Relaxed structures: Fm-3m Al(100) on Cmcm CaSO4(010)

13 cells of Al(100) on 2 of CaSO4(010), with [05-1] along [10-1]; the film is strained by −2.8% and −3.1% in the plane and +3.5% along its normal. The learned potential PET-MAD placed the film on the substrate, for up to three pairs of terminations. DFT then relaxed up to 6 Å on each side of the interface, with the rest of the substrate held and the rest of the film rigid, and the same atoms of each slab alone.

The interface (Al78Ca24O96S24), relaxed in r2SCAN+rVV10:
222
Lattice="6.9452 6.9712 0 -6.9452 6.9712 0 0 0 44.8" pbc="T T F"
O -4.704 8.713 6.746
O -2.249 8.717 6.737
O 2.242 8.713 6.746
O 4.696 8.717 6.737
S -3.473 8.713 7.543
S 3.472 8.713 7.543
Ca -0.003 1.737 7.624
Ca -0.003 8.708 7.624
O 0.01 4.022 7.832
O 0 6.422 7.827
O 0.01 10.993 7.832
O 0 13.393 7.827
O -3.467 7.513 8.448
O 3.478 7.513 8.448
O -3.47 9.911 8.451
O 3.475 9.911 8.451
S 0.001 5.223 8.674
S 0.001 12.194 8.674
Ca -3.475 5.225 8.943
Ca 3.47 5.225 8.943
O -1.192 5.22 9.574
O 1.187 5.23 9.584
O -1.192 12.192 9.574
O 1.187 12.201 9.584
O -1.188 1.74 9.82
O 1.19 1.741 9.819
O -1.188 8.712 9.82
O 1.19 8.712 9.819
Ca -3.473 8.712 10.628
Ca 3.472 8.712 10.628
S 0.001 1.741 10.696
S 0.001 8.713 10.696
O -3.472 4.044 11.03
O 3.473 4.044 11.03
O -3.473 6.409 11.027
O 3.473 6.409 11.027
O 0.001 0.558 11.582
O 0.002 2.925 11.581
O 0.001 7.529 11.582
O 0.002 9.896 11.581
S -3.473 5.227 11.92
Ca 0 5.228 11.874
S 3.473 5.227 11.92
Ca 0 12.199 11.874
O -4.661 5.228 12.786
O -2.284 5.228 12.786
O 2.284 5.228 12.786
O 4.661 5.228 12.786
O -4.661 8.714 12.919
O -2.284 8.714 12.919
O 2.284 8.714 12.919
O 4.661 8.714 12.919
Ca 0 1.743 13.776
S -3.473 8.714 13.793
Ca 0 8.714 13.776
S 3.473 8.714 13.793
O 0 4.049 14.119
O 0 6.408 14.119
O 0 11.02 14.119
O 0 13.379 14.119
O -3.473 7.534 14.677
O 3.473 7.535 14.677
O -3.473 9.894 14.677
O 3.473 9.894 14.677
Ca -3.473 5.228 15.02
S 0 5.228 15.003
Ca 3.473 5.228 15.02
S 0 12.2 15.003
O -1.188 5.228 15.876
O 1.188 5.228 15.876
O -1.188 12.2 15.876
O 1.188 12.2 15.876
O -1.188 1.743 16.01
O 1.188 1.743 16.01
O -1.188 8.714 16.01
O 1.188 8.714 16.01
S 0 1.743 16.883
Ca -3.473 8.714 16.866
S 0 8.714 16.883
Ca 3.473 8.714 16.866
O -3.473 4.049 17.209
O 3.473 4.049 17.209
O -3.473 6.408 17.209
O 3.473 6.408 17.209
O 0 0.563 17.767
O 0 2.922 17.767
O 0 7.535 17.767
O 0 9.894 17.767
S -3.473 5.228 18.093
Ca 0 5.228 18.11
S 3.473 5.228 18.093
Ca 0 12.2 18.11
O -4.661 5.228 18.966
O -2.284 5.228 18.966
O 2.284 5.228 18.966
O 4.661 5.228 18.966
O -4.661 8.714 19.1
O -2.284 8.714 19.1
O 2.284 8.714 19.1
O 4.661 8.714 19.1
Ca 0 1.74 20.007
S -3.473 8.714 19.966
Ca 0 8.717 20.007
S 3.473 8.714 19.969
O 0.005 4.045 20.291
O -0.006 6.412 20.291
O -0.002 11.018 20.301
O -0.003 13.381 20.301
O -3.472 7.533 20.858
O 3.472 7.534 20.864
O -3.473 9.894 20.859
O 3.474 9.894 20.864
Ca -3.482 5.227 21.207
S 0.001 5.228 21.178
Ca 3.484 5.229 21.207
S 0.003 12.2 21.193
O -1.192 5.22 22.052
O 1.194 5.238 22.051
O -1.189 12.198 22.066
O 1.193 12.201 22.069
O -1.2 1.746 22.271
O 1.184 1.736 22.274
O -1.189 8.717 22.281
O 1.196 8.713 22.264
Ca -3.476 8.713 22.947
Ca 3.47 8.714 22.963
S -0.009 1.735 23.179
S 0.009 8.723 23.177
O 3.493 4.025 23.35
O -3.538 4.043 23.417
O -3.499 6.43 23.351
O 3.533 6.415 23.419
O -0.011 0.529 24.015
O -0.009 2.938 24.014
O 0.016 7.521 24.014
O 0.018 9.927 24.016
Ca 0 5.229 24.256
S 3.459 5.195 24.271
S -3.455 5.26 24.271
Ca 0 12.199 24.313
O 2.205 5.197 25.023
O -2.201 5.262 25.027
O 4.633 5.144 25.173
O -4.631 5.317 25.17
Al -0.535 0.927 27.635
Al 4.295 4.704 27.588
Al -4.295 5.762 27.585
Al -4.798 8.448 27.612
Al -2.149 8.989 27.613
Al 0.533 9.54 27.636
Al -1.041 3.615 27.697
Al 1.601 4.157 27.704
Al -1.602 6.31 27.703
Al 1.04 6.852 27.697
Al 3.731 7.4 27.693
Al 3.213 10.037 27.694
Al 0 12.205 27.768
Al 0.541 2.546 29.732
Al -2.681 4.702 29.732
Al 2.679 5.765 29.732
Al 5.336 6.312 29.739
Al -5.872 6.847 29.731
Al -3.22 7.382 29.719
Al -0.543 7.921 29.732
Al 2.132 8.449 29.746
Al 4.812 8.989 29.746
Al -3.727 10.056 29.72
Al -1.074 10.591 29.731
Al 1.608 11.126 29.739
Al -0.001 5.234 29.777
Al -0.529 0.94 31.831
Al -1.067 3.623 31.847
Al 1.607 4.161 31.848
Al 4.266 4.695 31.846
Al -4.267 5.772 31.846
Al -1.608 6.306 31.848
Al 1.065 6.843 31.847
Al 3.736 7.373 31.848
Al -4.804 8.454 31.831
Al -2.142 8.985 31.831
Al 0.528 9.527 31.831
Al 3.208 10.065 31.848
Al -0.001 12.205 31.849
Al 0.534 2.552 33.898
Al -2.672 4.697 33.898
Al 0 5.234 33.898
Al 2.671 5.77 33.898
Al 5.342 6.306 33.898
Al -5.877 6.842 33.898
Al -3.206 7.379 33.898
Al -0.535 7.915 33.898
Al 2.136 8.451 33.898
Al 4.808 8.987 33.898
Al -3.74 10.06 33.898
Al -1.069 10.596 33.898
Al 1.602 11.132 33.898
Al -0.538 0.942 35.966
Al -1.072 3.623 35.966
Al 1.599 4.16 35.966
Al 4.271 4.696 35.966
Al -4.277 5.768 35.966
Al -1.606 6.305 35.966
Al 1.065 6.841 35.966
Al 3.736 7.377 35.966
Al -4.812 8.45 35.966
Al -2.14 8.986 35.966
Al 0.531 9.522 35.966
Al 3.202 10.058 35.966
Al -0.003 12.203 35.966
Al 0.532 2.55 38.04
Al -2.674 4.695 38.04
Al -0.003 5.231 38.04
Al 2.669 5.768 38.04
Al 5.34 6.304 38.04
Al -5.879 6.84 38.04
Al -3.208 7.376 38.04
Al -0.537 7.913 38.04
Al 2.134 8.449 38.04
Al 4.806 8.985 38.04
Al -3.742 10.058 38.04
Al -1.071 10.594 38.04
Al 1.6 11.13 38.04

The strained slab of Fm-3m Al(100) alone (Al78), relaxed in r2SCAN+rVV10:
78
Lattice="6.9452 6.9712 0 -6.9452 6.9712 0 0 0 24" pbc="T T F"
Al -0.536 0.946 6.827
Al -1.07 3.627 6.827
Al 1.6 4.164 6.827
Al 4.271 4.7 6.827
Al -4.278 5.773 6.827
Al -1.606 6.308 6.828
Al 1.065 6.844 6.828
Al 3.737 7.381 6.827
Al -4.81 8.454 6.827
Al -2.138 8.99 6.828
Al 0.533 9.526 6.827
Al 3.204 10.063 6.827
Al -0.004 12.207 6.827
Al 0.532 2.555 8.891
Al -2.674 4.7 8.891
Al -0.002 5.236 8.892
Al 2.669 5.772 8.891
Al 5.34 6.309 8.891
Al -5.879 6.845 8.891
Al -3.208 7.381 8.892
Al -0.536 7.917 8.892
Al 2.135 8.454 8.891
Al 4.806 8.99 8.891
Al -3.742 10.062 8.891
Al -1.071 10.599 8.892
Al 1.601 11.135 8.891
Al -0.535 0.946 10.987
Al -1.069 3.627 10.987
Al 1.602 4.164 10.987
Al 4.273 4.7 10.987
Al -4.275 5.772 10.987
Al -1.604 6.308 10.988
Al 1.068 6.845 10.987
Al 3.739 7.381 10.987
Al -4.809 8.454 10.987
Al -2.138 8.99 10.987
Al 0.533 9.526 10.987
Al 3.205 10.062 10.987
Al -0.001 12.207 10.987
Al 0.534 2.555 13.028
Al -2.671 4.7 13.028
Al 0 5.236 13.028
Al 2.671 5.772 13.028
Al 5.343 6.309 13.028
Al -5.877 6.845 13.028
Al -3.205 7.381 13.028
Al -0.534 7.917 13.028
Al 2.137 8.454 13.028
Al 4.808 8.99 13.028
Al -3.74 10.062 13.028
Al -1.068 10.599 13.028
Al 1.603 11.135 13.028
Al -0.537 0.945 15.096
Al -1.071 3.626 15.096
Al 1.6 4.162 15.096
Al 4.271 4.699 15.096
Al -4.277 5.771 15.096
Al -1.606 6.307 15.096
Al 1.066 6.843 15.096
Al 3.737 7.38 15.096
Al -4.811 8.452 15.096
Al -2.14 8.989 15.096
Al 0.531 9.525 15.096
Al 3.203 10.061 15.096
Al -0.003 12.206 15.096
Al 0.532 2.553 17.17
Al -2.673 4.698 17.17
Al -0.002 5.234 17.17
Al 2.669 5.77 17.17
Al 5.34 6.307 17.17
Al -5.879 6.843 17.17
Al -3.208 7.379 17.17
Al -0.536 7.915 17.17
Al 2.135 8.451 17.17
Al 4.806 8.988 17.17
Al -3.742 10.06 17.17
Al -1.071 10.596 17.17
Al 1.601 11.133 17.17
